Relaxed crystal structures

Rb3SbS3 (P213), relaxed in HSEsol:
{"group": "P2_13", "cell": {"a": 9.776}, "sites": [["Rb", "4a", 0.0596, 0.0596, 0.0596], ["Rb", "4a", 0.5636, 0.5636, 0.5636], ["Rb", "4a", 0.8237, 0.8237, 0.8237], ["Sb", "4a", 0.2771, 0.2771, 0.2771], ["S", "12b", 0.0411, 0.2557, 0.3454]]}

Cs3SbS3 (P213), relaxed in HSEsol:
{"group": "P2_13", "cell": {"a": 10.211}, "sites": [["Cs", "4a", 0.0594, 0.0594, 0.0594], ["Cs", "4a", 0.5623, 0.5623, 0.5623], ["Cs", "4a", 0.8246, 0.8246, 0.8246], ["Sb", "4a", 0.2765, 0.2765, 0.2765], ["S", "12b", 0.0508, 0.2581, 0.343]]}

Cs3SbSe3 (P213), relaxed in HSEsol:
{"group": "P2_13", "cell": {"a": 10.555}, "sites": [["Cs", "4a", 0.0617, 0.0617, 0.0617], ["Cs", "4a", 0.5663, 0.5663, 0.5663], ["Cs", "4a", 0.8259, 0.8259, 0.8259], ["Sb", "4a", 0.2763, 0.2763, 0.2763], ["Se", "12b", 0.0464, 0.2563, 0.3471]]}

Cs3AsS3 (P213), relaxed in HSEsol:
{"group": "P2_13", "cell": {"a": 10.127}, "sites": [["Cs", "4a", 0.0609, 0.0609, 0.0609], ["Cs", "4a", 0.5588, 0.5588, 0.5588], ["Cs", "4a", 0.8276, 0.8276, 0.8276], ["As", "4a", 0.2731, 0.2731, 0.2731], ["S", "12b", 0.0618, 0.2621, 0.3386]]}

Rb3BiS3 (P213), relaxed in HSEsol:
{"group": "P2_13", "cell": {"a": 9.775}, "sites": [["Rb", "4a", 0.0605, 0.0605, 0.0605], ["Rb", "4a", 0.5684, 0.5684, 0.5684], ["Rb", "4a", 0.8196, 0.8196, 0.8196], ["Bi", "4a", 0.2813, 0.2813, 0.2813], ["S", "12b", 0.0359, 0.2531, 0.3525]]}

Cs3SbS3 (R3c), relaxed in HSEsol:
{"group": "R3c", "cell": {"a": 13.102, "c": 10.78}, "sites": [["Cs", "18b", 0.2107, 0.2544, 0.235], ["Sb", "6a", 0, 0, 0.012], ["S", "18b", 0.1815, 0.0307, 0.4227]]}

Cs3PS3 (P213), relaxed in HSEsol:
{"group": "P2_13", "cell": {"a": 10.065}, "sites": [["Cs", "4a", 0.0625, 0.0625, 0.0625], ["Cs", "4a", 0.5498, 0.5498, 0.5498], ["Cs", "4a", 0.8306, 0.8306, 0.8306], ["P", "4a", 0.2726, 0.2726, 0.2726], ["S", "12b", 0.0715, 0.2695, 0.3336]]}

Cs3BiSe3 (P213), relaxed in HSEsol:
{"group": "P2_13", "cell": {"a": 10.555}, "sites": [["Cs", "4a", 0.0616, 0.0616, 0.0616], ["Cs", "4a", 0.5709, 0.5709, 0.5709], ["Cs", "4a", 0.8215, 0.8215, 0.8215], ["Bi", "4a", 0.2786, 0.2786, 0.2786], ["Se", "12b", 0.0411, 0.2531, 0.3529]]}

K3SbTe3 (P213), relaxed in HSEsol:
{"group": "P2_13", "cell": {"a": 10.325}, "sites": [["K", "4a", 0.0673, 0.0673, 0.0673], ["K", "4a", 0.574, 0.574, 0.574], ["K", "4a", 0.829, 0.829, 0.829], ["Sb", "4a", 0.2813, 0.2813, 0.2813], ["Te", "12b", 0.0269, 0.2513, 0.3612]]}
